Relaxed structures from a DFT study of interstitial Li at the stacking fault (4,1) on (0001) in SiC (P63mc); 4H polytype

They can include metastable forms, forms that only their symmetry keeps from distorting, and reference structures, such as a clean host or a free molecule. Many lattices were held, and may come from another functional. Learned potentials proposed many of the starting structures, and made any amorphous part.

A periodic cell with the fault and a point defect at one site (108 C, 1 Li and 108 Si atoms, charge +1), relaxed in r2SCAN:
217
Lattice="9.2277 -5.3276 0 0 10.6552 0 0 0 22.6585" pbc="T T T"
Si 7.674 -2.665 0.001
Si 4.62 -2.65 0.001
Si 3.076 -0.002 0.004
Si 6.16 -0.012 0.001
Si 9.226 0.001 0.004
Si 7.705 2.663 0.001
Si 6.154 5.329 0.004
Si 9.219 5.315 0.001
Si 1.531 8.006 0.001
Li 3.074 3.554 1.11
C 7.692 -2.66 1.894
C 0.004 0.001 1.894
C 3.076 -0.017 1.898
C 6.147 0.001 1.894
C 9.212 0.009 1.898
C 1.534 2.662 1.891
C 4.617 2.662 1.89
C 7.686 2.667 1.894
C 3.075 5.332 1.89
C 6.167 5.337 1.898
C 1.536 7.988 1.894
C 4.615 7.988 1.894
Si 9.222 -3.555 2.528
Si 6.156 -3.544 2.528
Si 4.617 -0.895 2.528
Si 7.681 -0.887 2.528
Si 6.157 1.773 2.529
Si 9.222 1.783 2.528
Si 7.698 4.441 2.528
Si 3.076 7.11 2.529
Si 1.534 9.76 2.528
Si 3.076 1.72 2.563
Si 1.488 4.468 2.564
Si 4.662 4.469 2.563
C 6.153 -3.55 4.41
C 4.614 -0.889 4.41
C 7.688 -0.888 4.41
C 0.001 1.777 4.409
C 3.075 1.772 4.423
C 6.15 1.777 4.409
C 9.226 1.777 4.41
C 1.534 4.442 4.423
C 4.617 4.442 4.423
C 7.691 4.44 4.41
C 3.076 7.102 4.409
C 1.537 9.766 4.41
Si 7.689 -4.44 5.047
Si 3.075 -1.775 5.047
Si 6.152 -1.776 5.049
Si 7.69 0.888 5.047
Si 0 8.88 5.049
Si 9.22 -1.778 5.053
Si 1.532 0.883 5.053
Si 4.619 0.883 5.053
Si 6.158 3.55 5.053
Si 3.076 3.552 5.051
Si 1.536 6.223 5.053
Si 4.615 6.223 5.053
C 7.689 -4.44 6.935
C 3.075 -1.776 6.934
C 6.151 -1.776 6.936
C 9.226 -1.776 6.937
C 1.537 0.888 6.937
C 4.614 0.887 6.937
C 7.689 0.888 6.935
C 3.076 3.552 6.935
C 6.152 3.551 6.937
C 1.538 6.217 6.937
C 4.614 6.217 6.937
C 0 8.88 6.936
Si 6.152 -3.551 7.564
Si 9.226 -3.552 7.565
Si 4.614 -0.889 7.564
Si 7.688 -0.887 7.565
Si 3.076 1.775 7.564
Si 6.152 1.775 7.565
Si 9.227 1.777 7.565
Si 1.537 4.44 7.564
Si 4.614 4.44 7.564
Si 7.69 4.44 7.565
Si 3.076 7.105 7.565
Si 1.538 9.766 7.565
C 6.152 -3.552 9.447
C 1.538 -0.888 9.447
C 4.614 -0.888 9.447
C 7.69 -0.888 9.447
C 0 1.776 9.447
C 3.076 1.776 9.447
C 6.152 1.776 9.447
C 1.538 4.44 9.447
C 4.613 4.44 9.447
C 7.69 4.44 9.447
C -0.001 7.104 9.447
C 3.076 7.104 9.447
Si 4.614 -2.664 10.074
Si 7.689 -2.664 10.075
Si 0 0 10.075
Si 3.076 0 10.074
Si 6.152 0 10.074
Si 1.538 2.664 10.074
Si 4.614 2.664 10.074
Si 7.689 2.664 10.075
Si 0 5.328 10.074
Si 3.076 5.328 10.074
Si 6.152 5.328 10.074
Si 1.537 7.992 10.075
C 4.614 -2.664 11.96
C 7.69 -2.664 11.96
C 0 0 11.96
C 3.076 0 11.96
C 6.152 0 11.96
C 1.538 2.664 11.96
C 4.613 2.664 11.96
C 7.689 2.664 11.96
C 0 5.328 11.96
C 3.076 5.327 11.96
C 6.151 5.327 11.96
C 1.538 7.992 11.96
Si 7.689 -4.44 12.584
Si 3.076 -1.776 12.584
Si 6.152 -1.776 12.584
Si 1.538 0.888 12.584
Si 4.614 0.888 12.584
Si 7.69 0.888 12.584
Si 0 3.552 12.584
Si 3.076 3.552 12.584
Si 6.151 3.552 12.584
Si 1.538 6.216 12.584
Si 4.613 6.216 12.584
Si 0 8.88 12.584
C 7.689 -4.44 14.473
C 3.076 -1.776 14.473
C 6.152 -1.776 14.472
C 1.538 0.888 14.472
C 4.614 0.888 14.472
C 7.69 0.888 14.473
C 0 3.552 14.473
C 3.076 3.552 14.473
C 6.151 3.552 14.472
C 1.538 6.216 14.472
C 4.613 6.215 14.472
C 0 8.88 14.472
Si 6.151 -3.551 15.098
Si 1.537 -0.887 15.098
Si 4.614 -0.888 15.098
Si 7.69 -0.888 15.098
Si 0 1.776 15.099
Si 3.076 1.776 15.099
Si 6.152 1.776 15.099
Si 1.538 4.44 15.099
Si 4.614 4.44 15.099
Si 7.689 4.439 15.098
Si 0 7.104 15.098
Si 3.076 7.104 15.099
C 6.151 -3.551 16.993
C 1.537 -0.887 16.993
C 4.614 -0.887 16.993
C 7.69 -0.889 16.993
C -0.001 1.776 16.995
C 3.076 1.776 16.995
C 6.152 1.776 16.995
C 1.538 4.44 16.995
C 4.614 4.44 16.995
C 7.689 4.439 16.993
C 0.001 7.104 16.993
C 3.076 7.104 16.995
Si 3.076 -1.772 17.614
Si 6.152 -1.776 17.618
Si 1.538 0.888 17.616
Si 4.614 0.888 17.616
Si 7.692 0.887 17.614
Si 0 3.552 17.616
Si 3.076 3.552 17.616
Si 6.152 3.552 17.616
Si 1.538 6.216 17.616
Si 4.614 6.216 17.616
Si 7.687 6.214 17.614
Si 0 8.88 17.618
C 3.076 -1.767 19.51
C 6.152 -1.776 19.516
C 1.536 0.89 19.516
C 4.615 0.889 19.516
C 7.697 0.884 19.51
C 0 3.55 19.517
C 3.076 3.552 19.516
C 6.151 3.55 19.516
C 1.539 6.216 19.516
C 4.612 6.216 19.516
C 7.682 6.212 19.51
C 0 8.88 19.516
Si 6.149 -3.551 20.134
Si 9.216 -3.558 20.116
Si 1.536 -0.886 20.134
Si 4.615 -0.886 20.134
Si 7.691 -0.89 20.134
Si 3.076 1.777 20.13
Si 6.163 1.77 20.116
Si 1.539 4.439 20.13
Si 4.612 4.439 20.13
Si 7.689 4.438 20.134
Si 0.002 7.104 20.134
Si 3.076 7.117 20.116
C 9.189 -3.574 22.008
C 1.535 -0.88 22.027
C 4.616 -0.88 22.027
C 7.695 -0.894 22.027
C 3.076 1.784 22.037
C 6.19 1.754 22.008
C 1.545 4.436 22.037
C 4.606 4.436 22.037
C 7.684 4.434 22.027
C 0.008 7.102 22.027
C 3.076 7.148 22.008
C 6.144 7.102 22.027
Si 1.461 2.62 22.603
Si 4.689 2.62 22.604
Si 3.076 5.416 22.603

A periodic cell with the fault and a point defect at one site (108 C, 1 Li and 108 Si atoms, charge +1), relaxed in r2SCAN:
217
Lattice="9.2277 -5.3276 0 0 10.6552 0 0 0 22.6585" pbc="T T T"
Si 4.614 -2.665 0.006
Si 7.689 -2.663 0.006
Si 0 0 0.006
Si 3.076 -0.001 0.007
Si 6.153 0 0.006
Si 1.537 2.664 0.007
Si 4.615 2.664 0.007
Si 7.691 2.665 0.006
Si -0.001 5.328 0.006
Si 3.076 5.328 0.006
Si 6.153 5.328 0.006
Si 1.539 7.99 0.006
C 4.614 -2.664 1.897
C 7.69 -2.663 1.897
C 0 0 1.897
C 3.076 0 1.897
C 6.152 0 1.897
C 1.538 2.664 1.897
C 4.615 2.664 1.897
C 7.691 2.664 1.897
C 0 5.328 1.897
C 3.076 5.328 1.897
C 6.153 5.328 1.897
C 1.539 7.991 1.897
Si 6.152 -3.552 2.519
Si 1.538 -0.888 2.518
Si 4.615 -0.888 2.518
Si 7.69 -0.888 2.519
Si 0 1.776 2.518
Si 3.076 1.776 2.519
Si 6.153 1.776 2.518
Si 1.538 4.44 2.518
Si 4.615 4.44 2.518
Si 7.691 4.44 2.519
Si 0.001 7.103 2.519
Si 3.077 7.103 2.519
C 6.153 -3.552 4.407
C 1.538 -0.888 4.406
C 4.615 -0.888 4.406
C 7.691 -0.888 4.407
C 0.001 1.775 4.406
C 3.077 1.776 4.406
C 6.153 1.775 4.406
C 1.539 4.44 4.406
C 4.614 4.44 4.406
C 7.69 4.439 4.407
C 0.001 7.103 4.406
C 3.077 7.104 4.407
Si 7.691 -4.44 5.033
Si 3.077 -1.775 5.031
Si 6.153 -1.776 5.033
Si 1.539 0.888 5.031
Si 4.615 0.888 5.031
Si 7.691 0.888 5.033
Si 0.002 3.551 5.031
Si 3.077 3.552 5.031
Si 6.152 3.551 5.031
Si 1.539 6.216 5.033
Si 4.615 6.215 5.033
Si 0.001 8.879 5.033
C 7.691 -4.44 6.929
C 3.077 -1.773 6.926
C 6.153 -1.776 6.929
C 1.539 0.888 6.927
C 4.615 0.888 6.928
C 7.691 0.887 6.929
C 0.004 3.55 6.926
C 3.077 3.551 6.928
C 6.151 3.55 6.926
C 1.539 6.216 6.929
C 4.615 6.216 6.929
C 0.001 8.879 6.929
Si 6.153 -3.552 7.547
Si 1.539 -0.888 7.544
Si 4.615 -0.887 7.544
Si 7.695 -0.891 7.542
Si 0.002 1.775 7.544
Si 3.077 1.776 7.543
Si 6.152 1.775 7.544
Si 1.54 4.439 7.544
Si 4.614 4.439 7.544
Si 7.687 4.437 7.542
Si 0.001 7.103 7.547
Si 3.077 7.108 7.541
C 6.153 -3.552 9.441
C 1.537 -0.886 9.44
C 4.617 -0.886 9.44
C 7.701 -0.894 9.432
C 0.002 1.773 9.44
C 3.077 1.776 9.437
C 6.152 1.773 9.44
C 1.542 4.44 9.44
C 4.612 4.44 9.44
C 7.681 4.433 9.432
C 0.001 7.103 9.441
C 3.077 7.115 9.432
Si 6.168 -0.009 10.036
Si 3.077 5.344 10.036
Si 9.214 5.319 10.036
Si 4.617 -2.66 10.06
Si 7.693 -2.668 10.06
Si 3.077 0.003 10.057
Si 1.542 2.662 10.057
Si 4.612 2.662 10.057
Si 7.689 2.66 10.06
Si 0.005 5.328 10.06
Si 6.149 5.328 10.06
Si 1.537 7.995 10.06
C 6.214 -0.036 11.93
C 9.167 5.292 11.929
C 3.077 5.399 11.929
C 7.7 -2.675 11.954
C 4.62 -2.65 11.954
C 3.077 0.014 11.963
C 1.551 2.656 11.963
C 4.602 2.656 11.963
C 7.681 2.653 11.954
C 0.015 5.325 11.954
C 6.138 5.325 11.954
C 1.534 8.005 11.954
Si 1.416 0.817 12.53
Si 4.737 0.817 12.53
Si 3.077 3.693 12.53
Si 3.077 -1.773 12.588
Si 6.169 -1.797 12.585
Si 7.717 0.884 12.584
Si 0.004 3.55 12.588
Si 6.15 3.55 12.588
Si 9.212 3.53 12.584
Si 1.529 6.24 12.584
Si 4.625 6.24 12.584
Si 7.664 6.212 12.584
Li 3.076 1.776 13.219
C 3.077 -1.776 14.473
C 6.154 -1.775 14.469
C 1.549 0.893 14.462
C 4.604 0.894 14.462
C 7.691 0.886 14.469
C 3.077 3.54 14.462
C 0.002 3.551 14.472
C 6.152 3.551 14.472
C 1.541 6.216 14.469
C 4.614 6.216 14.469
C 7.691 6.213 14.469
C -0.001 8.88 14.469
Si 6.153 -3.552 15.109
Si 9.226 -3.55 15.107
Si 4.615 -0.891 15.107
Si 7.692 -0.889 15.109
Si 6.155 1.777 15.107
Si 1.536 4.441 15.107
Si 4.617 4.441 15.107
Si 7.69 4.439 15.109
Si 0.001 7.103 15.109
Si 3.077 7.104 15.109
Si 1.539 9.764 15.107
Si 3.076 1.776 15.258
C 6.153 -3.552 16.995
C 1.538 -0.886 16.997
C 4.615 -0.886 16.997
C 7.691 -0.888 16.996
C 0.003 1.775 16.997
C 6.15 1.774 16.997
C 1.541 4.439 16.997
C 4.612 4.439 16.997
C 7.69 4.439 16.996
C 0.001 7.103 16.995
C 3.077 7.104 16.996
C 3.076 1.776 17.07
Si 3.076 -1.776 17.633
Si 6.154 -1.777 17.632
Si 7.692 0.887 17.632
Si 0 3.552 17.633
Si 6.153 3.552 17.633
Si 9.227 3.551 17.632
Si 1.538 6.218 17.632
Si 4.615 6.217 17.632
Si 7.689 6.215 17.632
Si 1.521 0.878 17.657
Si 4.631 0.878 17.657
Si 3.076 3.572 17.656
C 7.69 -4.439 19.52
C 3.076 -1.775 19.521
C 6.152 -1.776 19.52
C 1.535 0.886 19.533
C 4.618 0.886 19.533
C 7.69 0.888 19.52
C 0.001 3.552 19.521
C 3.076 3.556 19.533
C 6.152 3.551 19.521
C 1.538 6.216 19.52
C 4.615 6.216 19.52
C 0 8.879 19.52
Si 6.152 -3.552 20.149
Si 7.69 -0.888 20.148
Si 7.69 4.44 20.148
Si 0 7.104 20.149
Si 3.076 7.103 20.149
Si 9.225 -3.551 20.154
Si 4.615 -0.891 20.154
Si 3.076 1.776 20.155
Si 6.156 1.777 20.154
Si 1.536 4.442 20.154
Si 4.617 4.442 20.154
Si 1.537 9.764 20.154
C 6.152 -3.552 22.032
C 4.614 -0.889 22.035
C 7.69 -0.888 22.031
C -0.001 1.777 22.034
C 3.076 1.776 22.035
C 6.153 1.777 22.035
C 1.537 4.44 22.034
C 4.615 4.44 22.034
C 7.69 4.44 22.031
C 0 7.104 22.032
C 3.076 7.103 22.031
C 1.538 9.766 22.034

A periodic cell with the fault and a point defect at one site (108 C, 1 Li and 108 Si atoms, charge +1), relaxed in r2SCAN:
217
Lattice="9.2277 -5.3276 0 0 10.6552 0 0 0 22.6585" pbc="T T T"
C 7.628 -2.627 1.867
C 0.013 0.008 1.902
C 3.064 0.008 1.902
C 6.142 0.013 1.89
C 9.222 -0.014 1.89
C 1.538 2.65 1.902
C 4.676 2.7 1.867
C 7.705 2.667 1.89
C 3.082 5.314 1.89
C 6.162 5.34 1.89
C 1.538 7.921 1.867
C 4.599 7.994 1.89
Si 9.106 -3.481 2.463
Si 4.612 -0.886 2.523
Si 7.673 -0.866 2.52
Si 3.198 1.846 2.464
Si 6.179 1.78 2.52
Si 9.218 1.751 2.52
Si 1.538 4.437 2.523
Si 7.693 4.441 2.523
Si 4.631 4.462 2.52
Si 3.086 7.079 2.52
Si 6.125 7.108 2.52
Si 1.538 9.628 2.464
Li 1.537 0.891 3.164
C 6.152 -3.549 4.404
C 1.538 -0.876 4.397
C 4.614 -0.887 4.407
C 7.688 -0.888 4.404
C 0.011 1.77 4.397
C 3.066 1.77 4.397
C 6.152 1.778 4.404
C 1.538 4.44 4.407
C 4.616 4.439 4.404
C 7.69 4.44 4.407
C 0.002 7.103 4.404
C 3.075 7.103 4.404
Si 3.079 -1.777 5.042
Si 6.151 -1.775 5.044
Si 4.617 0.887 5.042
Si 7.69 0.888 5.044
Si 0 3.555 5.042
Si 3.076 3.555 5.042
Si 6.153 3.553 5.044
Si 9.225 3.551 5.042
Si 1.538 6.215 5.044
Si 4.614 6.216 5.044
Si 7.687 6.214 5.042
Si 1.538 0.888 5.197
C 7.692 -4.438 6.933
C 3.074 -1.775 6.933
C 6.151 -1.775 6.932
C 4.612 0.89 6.933
C 7.69 0.888 6.932
C 0 3.55 6.933
C 3.077 3.55 6.933
C 6.153 3.553 6.932
C 1.538 6.215 6.932
C 4.614 6.216 6.932
C 0.002 8.88 6.933
C 1.538 0.888 7.009
Si 6.15 -3.55 7.562
Si 9.21 -3.541 7.588
Si 4.614 -0.888 7.563
Si 7.688 -0.887 7.562
Si 3.094 1.786 7.588
Si 6.154 1.778 7.563
Si 1.538 4.44 7.563
Si 4.616 4.441 7.563
Si 7.69 4.44 7.563
Si 0.001 7.101 7.563
Si 3.076 7.102 7.563
Si 1.538 9.747 7.588
C 6.151 -3.551 9.445
C 4.613 -0.887 9.446
C 7.689 -0.888 9.445
C 6.152 1.777 9.445
C 1.538 4.439 9.446
C 4.615 4.44 9.445
C 7.69 4.44 9.446
C 0 7.103 9.445
C 3.076 7.103 9.445
C 9.224 -3.549 9.46
C 3.08 1.778 9.459
C 1.538 9.763 9.46
Si 4.613 -2.664 10.075
Si 7.685 -2.661 10.082
Si 3.078 -0.001 10.082
Si 6.152 0.001 10.075
Si 1.538 2.667 10.082
Si 4.618 2.667 10.082
Si 7.69 2.664 10.075
Si -0.001 5.327 10.075
Si 3.076 5.327 10.075
Si 6.152 5.329 10.075
Si 9.226 5.326 10.082
Si 1.538 7.986 10.082
C 4.613 -2.664 11.96
C 7.688 -2.663 11.963
C 0 0 11.964
C 3.076 0 11.964
C 6.152 0 11.96
C 1.538 2.664 11.963
C 4.616 2.665 11.963
C 7.69 2.664 11.96
C 0 5.327 11.96
C 3.076 5.327 11.96
C 6.152 5.328 11.96
C 1.538 7.989 11.964
Si 7.689 -4.439 12.588
Si 3.076 -1.777 12.588
Si 6.15 -1.775 12.588
Si 1.538 0.888 12.589
Si 4.615 0.888 12.588
Si 7.69 0.888 12.586
Si -0.001 3.552 12.588
Si 3.077 3.552 12.588
Si 6.153 3.553 12.587
Si 1.538 6.214 12.588
Si 4.614 6.216 12.586
Si 0 8.879 12.588
C 7.69 -4.439 14.473
C 3.076 -1.776 14.473
C 6.151 -1.775 14.473
C 1.538 0.888 14.474
C 4.614 0.888 14.473
C 7.69 0.888 14.472
C 0 3.552 14.473
C 3.076 3.552 14.473
C 6.153 3.552 14.473
C 1.538 6.214 14.473
C 4.614 6.216 14.472
C 0 8.879 14.473
Si 6.152 -3.551 15.101
Si 1.538 -0.888 15.102
Si 4.613 -0.888 15.102
Si 7.69 -0.888 15.101
Si 0 1.776 15.102
Si 3.076 1.776 15.102
Si 6.152 1.776 15.101
Si 1.538 4.439 15.102
Si 4.614 4.44 15.101
Si 7.69 4.44 15.102
Si 0 7.103 15.101
Si 3.076 7.103 15.101
C 6.152 -3.551 16.994
C 1.538 -0.888 16.996
C 4.613 -0.888 16.995
C 7.69 -0.888 16.994
C 0.001 1.776 16.996
C 3.076 1.776 16.996
C 6.152 1.776 16.994
C 1.538 4.439 16.995
C 4.614 4.439 16.994
C 7.691 4.44 16.995
C 0.001 7.104 16.994
C 3.076 7.104 16.994
Si 7.69 -4.44 17.62
Si 3.076 -1.776 17.62
Si 6.151 -1.775 17.618
Si 1.538 0.888 17.622
Si 4.614 0.888 17.62
Si 7.69 0.888 17.616
Si 0 3.552 17.62
Si 3.076 3.552 17.62
Si 6.153 3.552 17.618
Si 1.538 6.215 17.618
Si 4.614 6.216 17.616
Si 0.001 8.879 17.62
C 7.69 -4.439 19.516
C 3.076 -1.776 19.516
C 6.151 -1.775 19.514
C 1.538 0.888 19.521
C 4.615 0.888 19.516
C 7.69 0.888 19.509
C 0 3.552 19.516
C 3.077 3.552 19.516
C 6.154 3.553 19.514
C 1.538 6.214 19.514
C 4.614 6.216 19.509
C 0.001 8.879 19.516
Si 4.614 -0.888 20.134
Si 7.689 -0.885 20.128
Si -0.001 1.777 20.135
Si 3.078 1.777 20.134
Si 6.155 1.776 20.128
Si 9.227 1.773 20.128
Si 1.538 4.439 20.134
Si 4.616 4.442 20.128
Si 7.691 4.44 20.134
Si 3.078 7.101 20.128
Si 6.149 7.104 20.128
Si 1.538 9.766 20.135
C 9.224 -3.549 22.032
C 4.612 -0.887 22.029
C 7.686 -0.882 22.019
C 3.081 1.779 22.032
C 6.159 1.777 22.019
C 9.226 1.77 22.019
C 1.538 4.438 22.029
C 4.618 4.445 22.019
C 7.692 4.441 22.029
C 3.079 7.098 22.019
C 6.146 7.105 22.019
C 1.538 9.763 22.032
Si 7.674 -2.654 22.627
Si 6.15 0.004 22.65
Si 9.226 -0.004 22.65
Si 4.631 2.674 22.627
Si 7.695 2.664 22.65
Si 3.079 5.324 22.65
Si 6.155 5.332 22.65
Si 1.538 7.973 22.627
Si 4.61 7.992 22.65
Si 0 0 22.652
Si 3.077 0 22.652
Si 1.538 2.665 22.652

A periodic cell with the fault and a point defect at one site (108 C, 1 Li and 108 Si atoms, charge +1), relaxed in r2SCAN:
217
Lattice="9.2277 -5.3276 0 0 10.6552 0 0 0 22.6585" pbc="T T T"
Si 4.615 -2.664 0.007
Si 7.687 -2.662 0.005
Si 3.078 0.002 0.005
Si 6.152 0 0.008
Si 1.54 2.666 0.005
Si 4.612 2.664 0.007
Si 7.689 2.661 0.005
Si 0 5.329 0.007
Si 3.076 5.328 0.008
Si 6.149 5.329 0.005
Si 1.538 7.989 0.005
Si 0 0 0.155
C 4.615 -2.664 1.895
C 7.692 -2.664 1.896
C 3.074 -0.002 1.896
C 6.152 0 1.895
C 1.535 2.663 1.896
C 4.613 2.663 1.895
C 7.689 2.666 1.896
C 0 5.329 1.895
C 3.076 5.328 1.895
C 6.153 5.326 1.896
C 1.538 7.994 1.896
C 0 0 1.969
Si 6.152 -3.552 2.526
Si 1.555 -0.898 2.55
Si 4.616 -0.889 2.526
Si 7.69 -0.886 2.525
Si 0 1.796 2.55
Si 3.076 1.776 2.526
Si 6.15 1.775 2.526
Si 1.537 4.442 2.525
Si 4.612 4.438 2.525
Si 7.672 4.43 2.55
Si 0 7.104 2.526
Si 3.078 7.103 2.526
C 6.152 -3.552 4.408
C 1.542 -0.89 4.421
C 4.614 -0.888 4.408
C 7.69 -0.887 4.408
C 0 1.78 4.421
C 3.075 1.776 4.408
C 6.151 1.776 4.408
C 1.538 4.44 4.408
C 4.613 4.439 4.408
C 7.686 4.437 4.421
C 0 7.104 4.408
C 3.076 7.103 4.408
Si 7.687 -4.438 5.048
Si 3.08 -1.778 5.048
Si 6.152 -1.776 5.042
Si 1.54 0.889 5.048
Si 4.614 0.887 5.042
Si 7.689 0.888 5.042
Si 6.147 3.549 5.048
Si 0 3.557 5.048
Si 3.075 3.552 5.042
Si 1.538 6.216 5.042
Si 4.614 6.215 5.042
Si 0 8.877 5.048
C 7.689 -4.44 6.935
C 3.077 -1.777 6.935
C 6.152 -1.776 6.932
C 1.538 0.888 6.935
C 4.614 0.887 6.932
C 7.69 0.888 6.932
C 0 3.553 6.935
C 3.076 3.552 6.932
C 6.15 3.551 6.935
C 1.538 6.216 6.932
C 4.614 6.215 6.932
C 0 8.879 6.935
Si 6.151 -3.552 7.558
Si 1.538 -0.888 7.559
Si 4.615 -0.888 7.558
Si 7.689 -0.888 7.558
Si 0 1.776 7.559
Si 3.076 1.776 7.558
Si 6.151 1.775 7.558
Si 1.538 4.44 7.558
Si 4.613 4.44 7.558
Si 7.689 4.439 7.559
Si 0 7.103 7.558
Si 3.076 7.103 7.558
C 6.151 -3.552 9.444
C 1.538 -0.888 9.444
C 4.614 -0.888 9.444
C 7.689 -0.888 9.444
C 0 1.776 9.444
C 3.076 1.776 9.444
C 6.152 1.775 9.444
C 1.538 4.439 9.444
C 4.614 4.44 9.444
C 7.69 4.439 9.444
C 0 7.103 9.444
C 3.076 7.103 9.444
Si 4.613 -2.664 10.068
Si 7.689 -2.664 10.068
Si 0 0 10.068
Si 3.076 0 10.068
Si 6.152 0 10.068
Si 1.538 2.663 10.068
Si 4.614 2.664 10.068
Si 7.69 2.663 10.068
Si 0 5.327 10.068
Si 3.076 5.327 10.068
Si 6.152 5.328 10.068
Si 1.538 7.991 10.068
C 4.613 -2.664 11.956
C 7.69 -2.664 11.957
C 0 0 11.958
C 3.075 0 11.957
C 6.151 0 11.957
C 1.538 2.663 11.957
C 4.614 2.664 11.956
C 7.69 2.664 11.957
C 0 5.327 11.957
C 3.076 5.328 11.957
C 6.152 5.328 11.957
C 1.537 7.992 11.957
Si 7.69 -4.44 12.579
Si 3.075 -1.776 12.577
Si 6.152 -1.777 12.577
Si 1.537 0.888 12.579
Si 4.613 0.888 12.576
Si 7.69 0.888 12.576
Si 0 3.551 12.577
Si 3.075 3.551 12.577
Si 6.152 3.552 12.577
Si 1.537 6.216 12.577
Si 4.614 6.216 12.576
Si 0 8.88 12.579
C 7.69 -4.44 14.472
C 3.076 -1.776 14.469
C 6.152 -1.777 14.467
C 1.537 0.888 14.472
C 4.612 0.888 14.467
C 7.69 0.889 14.467
C 0 3.552 14.469
C 3.075 3.551 14.467
C 6.151 3.552 14.469
C 1.537 6.217 14.467
C 4.615 6.216 14.467
C -0.001 8.88 14.472
Si 6.151 -3.552 15.094
Si 1.538 -0.888 15.094
Si 4.616 -0.887 15.089
Si 7.688 -0.886 15.089
Si -0.001 1.777 15.094
Si 3.075 1.776 15.094
Si 6.15 1.774 15.089
Si 1.539 4.442 15.089
Si 4.611 4.44 15.089
Si 7.688 4.439 15.094
Si 0 7.104 15.094
Si 3.076 7.101 15.089
C 6.153 -3.552 16.994
C 1.542 -0.89 16.997
C 4.62 -0.888 16.985
C 7.686 -0.882 16.985
C -0.001 1.781 16.997
C 3.074 1.775 16.993
C 6.148 1.771 16.985
C 1.54 4.446 16.985
C 4.607 4.44 16.985
C 7.685 4.437 16.997
C -0.001 7.105 16.993
C 3.079 7.098 16.985
Si 7.689 -4.439 17.614
Si 3.092 -1.785 17.59
Si 6.156 -1.776 17.613
Si 1.538 0.888 17.614
Si 4.611 0.884 17.613
Si 7.687 0.892 17.613
Si 6.135 3.543 17.59
Si 0 3.571 17.59
Si 3.071 3.552 17.613
Si 1.54 6.22 17.613
Si 4.616 6.212 17.613
Si 0 8.879 17.614
C 7.702 -4.447 19.523
C 3.138 -1.812 19.487
C 6.167 -1.778 19.512
C 1.525 0.881 19.523
C 4.604 0.876 19.512
C 7.684 0.903 19.512
C 3.06 3.55 19.512
C 6.089 3.516 19.488
C 0 3.625 19.488
C 1.543 6.231 19.512
C 4.623 6.204 19.512
C 0 8.894 19.523
Si 6.154 -3.553 20.145
Si 1.66 -0.959 20.085
Si 4.641 -0.892 20.142
Si 7.679 -0.862 20.142
Si 3.073 1.775 20.145
Si 6.134 1.754 20.142
Si 0 1.918 20.085
Si 4.586 4.436 20.142
Si 7.567 4.369 20.085
Si 1.548 4.466 20.142
Si 0 7.107 20.145
Si 3.093 7.082 20.142
Li 0 0 20.773
C 6.152 -3.552 22.029
C 1.528 -0.882 22.017
C 4.614 -0.89 22.026
C 7.691 -0.886 22.026
C 0 1.764 22.017
C 3.075 1.776 22.029
C 6.15 1.777 22.026
C 1.536 4.441 22.026
C 4.613 4.438 22.026
C 7.7 4.446 22.017
C 0 7.104 22.029
C 3.078 7.105 22.026
